Relaxed structures from a DFT study of these cases:
- a top Ti atom (originally bonded to 5 O) carrying 1 acac (the surface has 1 H on its O atoms) on bare anatase TiO2(101)
- the reaction Ti* + Hacac(g) → Ti(acac)* + H* (on O) at a top Ti atom (originally bonded to 5 O) on bare anatase TiO2(101)

They can include metastable forms and reference structures, such as a clean host or a free molecule. Learned potentials proposed many of the starting structures, and made any amorphous part.

A slab (C5H8O130Ti64), relaxed in r2SCAN+rVV10 with the first 48 atoms held:
207
Lattice="12.7285 0 0 -3.7716 12.1569 0 0 0 32.5" pbc="T T F"
O 11.499 0.903 6
O 6.255 2.423 6
O 1.01 3.942 6
O 8.494 5.462 6
O 3.249 6.982 6
O -1.995 8.501 6
O 5.488 10.021 6
O 0.244 11.54 6
O 8.688 0.63 6.66
O 3.443 2.15 6.66
O 10.927 3.67 6.66
O 5.682 5.189 6.66
O 0.438 6.709 6.66
O 7.922 8.229 6.66
O 2.677 9.748 6.66
O -2.568 11.268 6.66
Ti 2.732 0.33 6.878
Ti 10.216 1.849 6.878
Ti 4.971 3.369 6.878
Ti -0.273 4.889 6.878
Ti 7.211 6.408 6.878
Ti 1.966 7.928 6.878
Ti 9.45 9.448 6.878
Ti 4.205 10.967 6.878
Ti 12.449 0.203 7.408
O 1.151 1.494 7.402
Ti 7.205 1.722 7.408
O 8.635 3.014 7.402
Ti 1.96 3.242 7.408
O 3.39 4.533 7.402
Ti 9.444 4.762 7.408
O -1.854 6.053 7.402
Ti 4.199 6.281 7.408
O 5.63 7.573 7.402
Ti -1.045 7.801 7.408
O 0.385 9.092 7.402
Ti 6.439 9.32 7.408
O 7.869 10.612 7.402
Ti 1.194 10.84 7.408
O 2.624 12.132 7.402
O 10.98 1.286 8.378
O 5.735 2.806 8.378
O 0.491 4.326 8.378
O 7.974 5.845 8.378
O 2.73 7.365 8.378
O -2.515 8.884 8.378
O 4.969 10.404 8.378
O -0.276 11.924 8.378
O 7.547 1.465 9.449
O 2.3 2.989 9.449
O 9.792 4.511 9.447
O 4.539 6.033 9.447
O 6.781 9.072 9.449
O -3.709 12.109 9.448
O -0.695 7.546 9.463
O 1.542 10.582 9.463
Ti 11.384 0.987 10.321
Ti 6.134 2.5 10.321
Ti 0.896 4.03 10.322
Ti 8.385 5.556 10.32
Ti 3.121 7.076 10.305
Ti -2.091 8.578 10.32
Ti 5.37 10.105 10.322
Ti 0.144 11.609 10.319
O 4.699 1.22 10.381
O -0.548 2.748 10.378
O 6.938 4.265 10.374
O 1.693 5.786 10.385
O 9.182 7.305 10.381
O 3.93 8.822 10.385
O -1.308 10.34 10.383
O 6.168 11.864 10.379
O 2.373 0.593 10.926
O 9.855 2.114 10.931
O 4.612 3.631 10.917
O -0.629 5.153 10.944
O 6.855 6.674 10.92
O 1.61 8.189 10.946
O 9.092 9.713 10.923
O 3.847 11.228 10.945
Ti 8.429 0.823 10.987
Ti 3.18 2.331 10.984
Ti 10.668 3.86 10.984
Ti 5.438 5.37 10.968
Ti 0.182 6.894 11.034
Ti 7.67 8.428 10.984
Ti 2.425 9.937 11.037
Ti -2.824 11.457 10.984
O 12.238 0.359 11.842
O 6.992 1.876 11.843
O 1.751 3.4 11.845
O 9.238 4.921 11.841
O 3.981 6.442 11.843
O 6.223 9.472 11.845
O -1.252 7.957 11.855
O 0.985 10.993 11.854
O 5.758 5.131 12.926
O 7.999 8.177 12.95
O -2.492 11.21 12.949
O 8.768 0.572 12.956
O 3.524 2.099 12.95
O 11.007 3.61 12.954
O 0.529 6.653 12.999
O 2.757 9.677 13
Ti 4.281 6.219 13.738
Ti 12.577 0.108 13.808
Ti 7.324 1.612 13.812
Ti 2.083 3.155 13.805
Ti 9.588 4.685 13.807
Ti -0.888 7.698 13.821
Ti 6.557 9.226 13.806
Ti 1.344 10.721 13.82
O 5.903 0.331 13.869
O 0.656 1.859 13.867
O 8.152 3.371 13.853
O 2.89 4.906 13.889
O 10.392 6.419 13.871
O 5.126 7.935 13.892
O -0.105 9.454 13.876
O 7.372 10.974 13.869
O 11.062 1.224 14.42
O 5.825 2.74 14.418
O 0.57 4.26 14.425
Ti 6.65 4.481 14.41
O 8.063 5.789 14.387
O -2.434 8.828 14.415
O 5.053 10.345 14.425
O -0.198 11.865 14.409
Ti 4.367 1.448 14.469
Ti -0.871 2.98 14.475
O 2.822 7.295 14.5
Ti 8.866 7.556 14.469
Ti -1.631 10.58 14.47
Ti 5.851 12.099 14.476
Ti 1.376 6.004 14.603
Ti 3.629 9.057 14.613
O 2.963 2.499 15.343
O 5.212 5.525 15.291
O 7.442 8.577 15.343
O -3.045 11.621 15.342
O 8.2 0.975 15.351
O 10.453 4.034 15.35
O -0.057 7.079 15.383
O 2.176 10.111 15.383
O 4.763 1.162 16.417
O -0.49 2.686 16.427
O 7.039 4.255 16.394
O 9.248 7.245 16.417
O -1.235 10.289 16.418
O 6.242 11.82 16.425
O 1.674 5.669 16.503
O 4.033 8.869 16.507
Ti 5.403 5.395 17.157
Ti 8.525 0.718 17.393
O 1.861 0.958 17.381
Ti 3.287 2.268 17.372
O 9.312 2.513 17.355
Ti 10.798 3.794 17.392
O 4.106 3.996 17.384
O -1.156 5.517 17.431
Ti 0.315 6.802 17.41
O 6.36 7.028 17.399
Ti 7.76 8.335 17.378
O 1.111 8.556 17.427
Ti 2.553 9.836 17.41
O 8.585 10.09 17.371
Ti -2.706 11.363 17.382
O 3.339 11.619 17.425
O 3.955 6.459 17.693
Ti 7.814 3.634 17.839
Ti 5.513 0.607 17.919
Ti 0.283 2.112 17.918
Ti 10.007 6.71 17.922
Ti -0.472 9.725 17.917
Ti 7.014 11.25 17.916
O 7.055 1.851 18.146
O 1.799 3.321 18.147
Ti 2.542 5.147 18.122
O -1.203 7.913 18.141
Ti 4.787 8.19 18.141
O 6.312 9.442 18.145
O 1.038 10.959 18.148
O 12.312 0.3 18.163
O 9.27 4.867 18.158
O 9.496 0.05 18.8
O 4.252 1.585 18.799
O 11.718 3.063 18.801
O 6.385 4.562 18.815
O 8.72 7.65 18.797
O -1.764 10.667 18.797
O 1.2 6.147 18.869
O 3.435 9.191 18.869
H 5.748 4.181 19.433
O 3.432 5.058 19.918
O 5.096 7.403 19.93
C 3.127 5.494 21.08
C 4.623 7.512 21.107
H 1.131 4.862 21.238
H 4.688 9.597 21.37
C 3.716 6.611 21.683
H 2.299 3.669 21.782
C 2.06 4.734 21.801
H 6.165 8.77 21.836
C 5.076 8.709 21.879
H 3.397 6.835 22.691
H 1.914 5.07 22.825
H 4.739 8.704 22.913

A slab (C5H8O130Ti64), relaxed in r2SCAN+rVV10 with the first 48 atoms held:
207
Lattice="12.7285 0 0 -3.7716 12.1569 0 0 0 32.5" pbc="T T F"
O 11.499 0.903 6
O 6.255 2.423 6
O 1.01 3.942 6
O 8.494 5.462 6
O 3.249 6.982 6
O -1.995 8.501 6
O 5.488 10.021 6
O 0.244 11.54 6
O 8.688 0.63 6.66
O 3.443 2.15 6.66
O 10.927 3.67 6.66
O 5.682 5.189 6.66
O 0.438 6.709 6.66
O 7.922 8.229 6.66
O 2.677 9.748 6.66
O -2.568 11.268 6.66
Ti 2.732 0.33 6.878
Ti 10.216 1.849 6.878
Ti 4.971 3.369 6.878
Ti -0.273 4.889 6.878
Ti 7.211 6.408 6.878
Ti 1.966 7.928 6.878
Ti 9.45 9.448 6.878
Ti 4.205 10.967 6.878
Ti 12.449 0.203 7.408
O 1.151 1.494 7.402
Ti 7.205 1.722 7.408
O 8.635 3.014 7.402
Ti 1.96 3.242 7.408
O 3.39 4.533 7.402
Ti 9.444 4.762 7.408
O -1.854 6.053 7.402
Ti 4.199 6.281 7.408
O 5.63 7.573 7.402
Ti -1.045 7.801 7.408
O 0.385 9.092 7.402
Ti 6.439 9.32 7.408
O 7.869 10.612 7.402
Ti 1.194 10.84 7.408
O 2.624 12.132 7.402
O 10.98 1.286 8.378
O 5.735 2.806 8.378
O 0.491 4.326 8.378
O 7.974 5.845 8.378
O 2.73 7.365 8.378
O -2.515 8.884 8.378
O 4.969 10.404 8.378
O -0.276 11.924 8.378
O 7.548 1.466 9.449
O 2.3 2.99 9.449
O 9.79 4.51 9.448
O 4.538 6.032 9.447
O 6.782 9.073 9.447
O -3.709 12.108 9.448
O -0.694 7.547 9.46
O 1.542 10.582 9.464
Ti 11.384 0.987 10.322
Ti 6.133 2.503 10.321
Ti 0.896 4.029 10.321
Ti 8.379 5.548 10.32
Ti 3.127 7.071 10.317
Ti -2.088 8.58 10.318
Ti 5.36 10.111 10.309
Ti 0.146 11.61 10.318
O 4.698 1.221 10.38
O -0.55 2.748 10.378
O 6.938 4.263 10.376
O 1.693 5.785 10.384
O 9.181 7.306 10.377
O 3.931 8.824 10.385
O -1.307 10.339 10.384
O 6.167 11.863 10.378
O 2.372 0.592 10.922
O 9.855 2.114 10.935
O 4.611 3.63 10.92
O -0.63 5.153 10.941
O 6.853 6.675 10.915
O 1.61 8.19 10.948
O 9.094 9.713 10.928
O 3.847 11.227 10.943
Ti 8.428 0.827 10.99
Ti 3.18 2.33 10.986
Ti 10.669 3.862 10.987
Ti 5.429 5.375 10.976
Ti 0.186 6.893 11.031
Ti 7.679 8.42 10.973
Ti 2.423 9.933 11.042
Ti -2.823 11.459 10.986
O 12.236 0.358 11.842
O 6.989 1.872 11.842
O 1.749 3.401 11.845
O 9.235 4.924 11.842
O 3.983 6.442 11.846
O 6.221 9.474 11.84
O -1.251 7.953 11.851
O 0.985 10.996 11.856
O 3.515 2.091 12.948
O 5.762 5.139 12.924
O 7.991 8.171 12.947
O 8.763 0.571 12.96
O 11.008 3.615 12.955
O 0.532 6.651 12.995
O 2.757 9.678 13.002
O -2.489 11.221 12.953
Ti 12.575 0.107 13.811
Ti 7.321 1.618 13.812
Ti 2.082 3.154 13.804
O 8.149 3.37 13.846
Ti 9.571 4.664 13.811
Ti 4.302 6.202 13.781
Ti -0.875 7.701 13.812
Ti 6.526 9.248 13.751
Ti 1.347 10.722 13.819
O 5.905 0.327 13.876
O 0.653 1.857 13.87
O 2.891 4.903 13.893
O 10.387 6.42 13.873
O 5.127 7.943 13.891
O -0.104 9.456 13.874
O 7.365 10.977 13.861
O 11.059 1.226 14.417
O 5.813 2.741 14.386
O 0.57 4.261 14.431
Ti 6.627 4.491 14.428
O 8.067 5.786 14.419
Ti 8.892 7.544 14.44
O -2.433 8.833 14.393
O 5.05 10.348 14.43
O -0.199 11.863 14.418
Ti 4.366 1.448 14.469
Ti -0.869 2.981 14.477
O 2.823 7.294 14.5
Ti -1.631 10.583 14.474
Ti 5.846 12.109 14.486
Ti 1.383 6.002 14.607
Ti 3.625 9.047 14.623
O 2.958 2.494 15.338
O 10.437 4.016 15.349
O 5.225 5.531 15.296
O 7.437 8.601 15.336
O -3.063 11.603 15.35
O 8.201 0.983 15.359
O -0.052 7.087 15.375
O 2.17 10.105 15.387
O 4.773 1.179 16.412
O -0.49 2.685 16.423
O 6.994 4.184 16.375
O 9.269 7.318 16.419
O -1.246 10.281 16.424
O 6.255 11.832 16.43
O 1.683 5.687 16.513
O 4.017 8.853 16.509
Ti 7.649 8.38 17.215
Ti 5.475 5.309 17.258
Ti 8.528 0.734 17.402
O 1.855 0.961 17.372
Ti 3.282 2.276 17.367
O 9.341 2.486 17.401
Ti 10.749 3.743 17.391
O 4.102 3.993 17.366
O -1.181 5.542 17.364
Ti 0.338 6.801 17.397
O 6.362 7.047 17.357
O 1.088 8.556 17.432
Ti 2.551 9.849 17.402
O 8.598 10.058 17.444
Ti -2.712 11.368 17.393
O 3.337 11.613 17.428
O 3.971 6.445 17.737
Ti 10.089 6.674 17.844
Ti 5.513 0.617 17.917
Ti 0.291 2.131 17.916
Ti 7.727 3.675 17.902
Ti -0.474 9.737 17.923
Ti 7.013 11.263 17.927
O 1.804 3.328 18.147
O 9.284 4.88 18.134
O 6.289 9.444 18.083
O 1.03 10.961 18.134
O 12.311 0.306 18.159
O 7.051 1.842 18.151
Ti 2.561 5.173 18.171
O -1.243 7.916 18.172
Ti 4.742 8.163 18.166
O 6.471 4.665 18.741
O 9.491 0.033 18.811
O 4.233 1.57 18.795
O 11.721 3.08 18.797
O -1.753 10.687 18.807
O 1.181 6.143 18.868
O 8.593 7.488 18.873
O 3.409 9.173 18.869
H 7.966 6.837 19.22
O 3.429 5.043 19.921
O 5.197 7.421 19.924
H 4.077 2.725 20.955
C 4.07 4.832 20.993
C 5.455 6.946 21.074
H 7.306 7.959 21.37
C 4.973 5.734 21.578
C 3.802 3.518 21.657
H 2.729 3.42 21.837
C 6.376 7.781 21.916
H 5.912 8.758 22.069
H 5.362 5.443 22.543
H 4.348 3.397 22.589
H 6.595 7.327 22.879

A slab (C5H8O130Ti64), relaxed in r2SCAN+rVV10 with the first 48 atoms held:
207
Lattice="12.7285 0 0 -3.7716 12.1569 0 0 0 32.5" pbc="T T F"
O 11.499 0.903 6
O 6.255 2.423 6
O 1.01 3.942 6
O 8.494 5.462 6
O 3.249 6.982 6
O -1.995 8.501 6
O 5.488 10.021 6
O 0.244 11.54 6
O 8.688 0.63 6.66
O 3.443 2.15 6.66
O 10.927 3.67 6.66
O 5.682 5.189 6.66
O 0.438 6.709 6.66
O 7.922 8.229 6.66
O 2.677 9.748 6.66
O -2.568 11.268 6.66
Ti 2.732 0.33 6.878
Ti 10.216 1.849 6.878
Ti 4.971 3.369 6.878
Ti -0.273 4.889 6.878
Ti 7.211 6.408 6.878
Ti 1.966 7.928 6.878
Ti 9.45 9.448 6.878
Ti 4.205 10.967 6.878
Ti 12.449 0.203 7.408
O 1.151 1.494 7.402
Ti 7.205 1.722 7.408
O 8.635 3.014 7.402
Ti 1.96 3.242 7.408
O 3.39 4.533 7.402
Ti 9.444 4.762 7.408
O -1.854 6.053 7.402
Ti 4.199 6.281 7.408
O 5.63 7.573 7.402
Ti -1.045 7.801 7.408
O 0.385 9.092 7.402
Ti 6.439 9.32 7.408
O 7.869 10.612 7.402
Ti 1.194 10.84 7.408
O 2.624 12.132 7.402
O 10.98 1.286 8.378
O 5.735 2.806 8.378
O 0.491 4.326 8.378
O 7.974 5.845 8.378
O 2.73 7.365 8.378
O -2.515 8.884 8.378
O 4.969 10.404 8.378
O -0.276 11.924 8.378
O 7.546 1.465 9.449
O 2.3 2.989 9.446
O 9.792 4.512 9.449
O 4.537 6.033 9.444
O 6.781 9.072 9.447
O -3.709 12.109 9.446
O -0.694 7.545 9.464
O 1.544 10.582 9.465
Ti 11.384 0.989 10.32
Ti 6.136 2.503 10.321
Ti 0.894 4.031 10.321
Ti 8.382 5.552 10.321
Ti 3.125 7.074 10.315
Ti -2.091 8.576 10.32
Ti 5.369 10.106 10.32
Ti 0.145 11.61 10.321
O 4.7 1.22 10.381
O -0.551 2.749 10.376
O 6.936 4.266 10.374
O 1.692 5.786 10.384
O 9.182 7.304 10.381
O 3.931 8.824 10.384
O -1.305 10.337 10.386
O 6.166 11.865 10.377
O 2.374 0.591 10.922
O 9.855 2.115 10.932
O 4.61 3.631 10.915
O 6.853 6.675 10.915
O 1.609 8.191 10.944
O 9.094 9.712 10.922
Ti 8.429 0.823 10.99
Ti 3.181 2.331 10.979
Ti 10.666 3.86 10.989
O -0.628 5.153 10.953
Ti 5.43 5.376 10.966
Ti 0.185 6.894 11.034
Ti 7.671 8.425 10.98
Ti 2.425 9.935 11.034
O 3.847 11.227 10.953
Ti -2.824 11.456 10.981
O 12.239 0.359 11.839
O 6.992 1.878 11.844
O 1.75 3.399 11.84
O 9.233 4.92 11.843
O 3.981 6.443 11.844
O 6.227 9.476 11.841
O -1.252 7.95 11.857
O 0.991 10.995 11.857
O 3.519 2.096 12.945
O 5.76 5.132 12.919
O 7.996 8.172 12.944
O -2.49 11.211 12.947
O 8.768 0.576 12.955
O 11.004 3.609 12.956
O 0.55 6.668 13.007
O 2.75 9.653 13.007
Ti 12.578 0.109 13.804
Ti 7.327 1.623 13.812
Ti 2.081 3.158 13.798
Ti 9.576 4.676 13.811
Ti 4.307 6.203 13.773
Ti -0.891 7.697 13.82
Ti 6.555 9.231 13.797
Ti 1.339 10.724 13.82
O 5.905 0.329 13.875
O 0.656 1.861 13.862
O 8.149 3.372 13.862
O 2.88 4.915 13.873
O 10.39 6.417 13.875
O 5.114 7.947 13.873
O -0.109 9.456 13.874
O 7.372 10.977 13.862
O 11.064 1.225 14.417
O 5.817 2.744 14.397
O 0.567 4.262 14.426
Ti 6.624 4.496 14.418
O 8.058 5.786 14.396
O -2.436 8.827 14.415
O 5.053 10.35 14.426
O -0.197 11.865 14.416
Ti 4.368 1.451 14.461
Ti -0.873 2.979 14.478
Ti 8.864 7.552 14.462
Ti -1.633 10.579 14.468
Ti 5.851 12.105 14.478
Ti 1.372 5.997 14.609
O 2.859 7.27 14.625
Ti 3.634 9.067 14.609
O 2.963 2.507 15.335
O 5.217 5.532 15.294
O 7.439 8.581 15.335
O -3.046 11.621 15.34
O 8.207 0.983 15.35
O 10.448 4.024 15.35
O -0.057 7.084 15.385
O 2.172 10.109 15.385
O 4.773 1.196 16.415
O -0.485 2.68 16.423
O 6.989 4.227 16.397
O 9.227 7.241 16.414
O -1.236 10.287 16.416
O 6.252 11.823 16.423
O 1.648 5.644 16.52
O 4.054 8.908 16.52
H 3.517 6.785 16.678
Ti 5.547 5.289 17.27
Ti 8.54 0.747 17.394
O 1.865 0.968 17.373
Ti 3.303 2.288 17.357
O 9.333 2.499 17.376
Ti 10.772 3.776 17.393
O 4.082 4.036 17.377
O -1.176 5.525 17.406
Ti 0.28 6.801 17.402
O 6.309 7.06 17.377
Ti 7.748 8.322 17.357
O 1.116 8.554 17.439
Ti 2.543 9.872 17.403
O 8.583 10.087 17.372
Ti -2.699 11.365 17.378
O 3.33 11.64 17.407
O 3.836 6.55 17.568
Ti 5.521 0.624 17.916
Ti 0.272 2.104 17.918
Ti 7.754 3.663 17.916
Ti 9.995 6.696 17.916
Ti -0.471 9.723 17.914
Ti 7.026 11.271 17.917
O -1.222 7.918 18.131
O 1.031 10.975 18.131
O 12.319 0.3 18.169
O 7.059 1.851 18.161
O 1.791 3.31 18.187
O 9.279 4.864 18.161
Ti 2.45 5.101 18.189
Ti 4.809 8.303 18.189
O 6.324 9.463 18.186
O 6.45 4.624 18.745
O 9.501 0.054 18.799
O 4.243 1.593 18.79
O 11.718 3.064 18.799
O 8.691 7.63 18.789
O -1.758 10.671 18.794
O 1.13 6.125 18.881
O 3.439 9.258 18.881
O 3.455 5.103 19.841
O 5.109 7.343 19.843
H 3.935 2.716 20.876
C 4.086 4.818 20.909
C 5.569 6.819 20.907
H 7.539 7.569 20.865
C 5.085 5.628 21.453
C 3.705 3.532 21.567
C 6.695 7.551 21.561
H 2.626 3.519 21.73
H 6.398 8.589 21.729
H 5.552 5.282 22.364
H 4.225 3.378 22.51
H 6.998 7.095 22.5

A slab (C5H8O130Ti64), relaxed in r2SCAN+rVV10 with the first 48 atoms held:
207
Lattice="12.7285 0 0 -3.7716 12.1569 0 0 0 32.5" pbc="T T F"
O 11.499 0.903 6
O 6.255 2.423 6
O 1.01 3.942 6
O 8.494 5.462 6
O 3.249 6.982 6
O -1.995 8.501 6
O 5.488 10.021 6
O 0.244 11.54 6
O 8.688 0.63 6.66
O 3.443 2.15 6.66
O 10.927 3.67 6.66
O 5.682 5.189 6.66
O 0.438 6.709 6.66
O 7.922 8.229 6.66
O 2.677 9.748 6.66
O -2.568 11.268 6.66
Ti 2.732 0.33 6.878
Ti 10.216 1.849 6.878
Ti 4.971 3.369 6.878
Ti -0.273 4.889 6.878
Ti 7.211 6.408 6.878
Ti 1.966 7.928 6.878
Ti 9.45 9.448 6.878
Ti 4.205 10.967 6.878
Ti 12.449 0.203 7.408
O 1.151 1.494 7.402
Ti 7.205 1.722 7.408
O 8.635 3.014 7.402
Ti 1.96 3.242 7.408
O 3.39 4.533 7.402
Ti 9.444 4.762 7.408
O -1.854 6.053 7.402
Ti 4.199 6.281 7.408
O 5.63 7.573 7.402
Ti -1.045 7.801 7.408
O 0.385 9.092 7.402
Ti 6.439 9.32 7.408
O 7.869 10.612 7.402
Ti 1.194 10.84 7.408
O 2.624 12.132 7.402
O 10.98 1.286 8.378
O 5.735 2.806 8.378
O 0.491 4.326 8.378
O 7.974 5.845 8.378
O 2.73 7.365 8.378
O -2.515 8.884 8.378
O 4.969 10.404 8.378
O -0.276 11.924 8.378
O 7.549 1.468 9.45
O 2.303 2.989 9.448
O 9.788 4.509 9.448
O 4.541 6.029 9.45
O -0.699 7.549 9.449
O 6.781 9.07 9.448
O -3.707 12.108 9.447
O 1.543 10.584 9.461
Ti 11.385 0.987 10.321
Ti 6.139 2.505 10.323
Ti 0.897 4.027 10.322
Ti 8.378 5.546 10.322
Ti 3.135 7.068 10.322
Ti -2.107 8.588 10.322
Ti 5.371 10.106 10.32
Ti 0.145 11.614 10.321
O 4.701 1.221 10.382
O -0.547 2.746 10.378
O 6.937 4.264 10.38
O 1.694 5.784 10.38
O 9.178 7.303 10.379
O 3.933 8.823 10.384
O -1.307 10.342 10.381
O 6.171 11.862 10.38
O 2.375 0.593 10.925
O 9.858 2.112 10.932
O 4.612 3.631 10.927
O -0.631 5.153 10.933
O 6.852 6.672 10.924
O 1.61 8.191 10.939
O 9.093 9.712 10.925
O 3.848 11.229 10.939
Ti 8.429 0.822 10.988
Ti 3.183 2.335 10.984
Ti 10.668 3.861 10.986
Ti 5.424 5.378 10.985
Ti 0.179 6.899 10.988
Ti 7.667 8.418 10.981
Ti 2.426 9.933 11.022
Ti -2.821 11.461 10.983
O 12.244 0.358 11.842
O 6.996 1.876 11.845
O 1.752 3.394 11.843
O 9.234 4.915 11.843
O 3.991 6.441 11.848
O -1.251 7.957 11.845
O 6.225 9.473 11.845
O 0.99 10.991 11.855
O 5.763 5.13 12.948
O 8.003 8.168 12.942
O -2.483 11.208 12.95
O 8.767 0.565 12.956
O 3.525 2.087 12.951
O 11.009 3.61 12.953
O 0.526 6.652 12.957
O 2.772 9.678 12.992
Ti 12.584 0.107 13.807
Ti 7.333 1.621 13.814
Ti 2.094 3.143 13.809
Ti 9.575 4.664 13.81
Ti 4.326 6.189 13.808
Ti -0.908 7.708 13.813
Ti 6.562 9.228 13.799
Ti 1.351 10.726 13.815
O 5.911 0.327 13.874
O 0.665 1.853 13.869
O 8.149 3.369 13.867
O 2.9 4.895 13.865
O 10.39 6.411 13.861
O 5.143 7.931 13.892
O -0.094 9.45 13.876
O 7.377 10.974 13.863
O 11.069 1.224 14.41
O 5.822 2.738 14.411
O 0.577 4.259 14.413
O 8.061 5.78 14.406
O -2.423 8.821 14.41
O -0.187 11.858 14.419
Ti 4.377 1.45 14.473
Ti -0.864 2.98 14.475
Ti 6.621 4.493 14.464
Ti 1.374 6.015 14.479
O 2.823 7.295 14.455
Ti 8.868 7.536 14.455
O 5.063 10.335 14.451
Ti -1.622 10.583 14.471
Ti 5.857 12.099 14.475
Ti 3.633 9.044 14.577
O 2.974 2.494 15.346
O 5.209 5.524 15.341
O 7.461 8.579 15.332
O -3.035 11.617 15.344
O 8.212 0.978 15.354
O 10.456 4.018 15.35
O -0.037 7.056 15.352
O 2.203 10.101 15.377
O 4.791 1.161 16.422
O -0.461 2.683 16.422
O 7.022 4.203 16.409
O 1.748 5.695 16.421
O 9.258 7.236 16.399
O -1.225 10.279 16.42
O 6.273 11.84 16.413
O 4.012 8.763 16.51
Ti 7.763 8.342 17.336
Ti 8.56 0.736 17.39
O 1.886 0.954 17.382
Ti 3.321 2.239 17.389
O 9.363 2.487 17.395
Ti 10.794 3.772 17.393
O 4.118 3.983 17.385
Ti 5.534 5.298 17.362
O -1.137 5.518 17.395
Ti 0.299 6.804 17.393
O 6.338 7.046 17.373
O 1.108 8.548 17.403
Ti 2.554 9.836 17.39
O 8.608 10.082 17.371
Ti -2.688 11.363 17.388
O 3.367 11.593 17.421
Ti 5.55 0.593 17.921
Ti 0.305 2.118 17.918
Ti 7.776 3.649 17.911
Ti 2.526 5.142 17.914
Ti 10.007 6.692 17.907
Ti -0.46 9.718 17.917
Ti 7.037 11.247 17.897
O 7.079 1.825 18.148
O 4.037 6.358 18.099
O -1.185 7.896 18.146
Ti 4.793 8.164 18.109
O 6.306 9.456 18.061
O 1.057 10.941 18.138
O 12.339 0.298 18.163
O 1.834 3.322 18.161
O 9.308 4.865 18.155
O 9.532 0.043 18.796
O 4.268 1.541 18.802
O 11.745 3.063 18.801
O 6.495 4.605 18.786
O 1.25 6.097 18.8
O 8.715 7.646 18.77
O -1.75 10.657 18.803
O 3.424 9.173 18.861
O 5.396 7.868 20.046
H 4.229 9.749 20.264
H 7.256 6.234 20.524
C 6.347 8.129 20.835
O 4.469 10.484 20.885
H 9.806 0.387 21.29
C 7.186 6.988 21.306
C 6.586 9.43 21.339
C 5.683 10.477 21.367
H 8.174 7.316 21.622
H 7.508 9.583 21.882
C 6.014 11.757 22.048
H 6.68 6.538 22.167
H 6.972 11.714 22.558
H 5.223 12.011 22.756
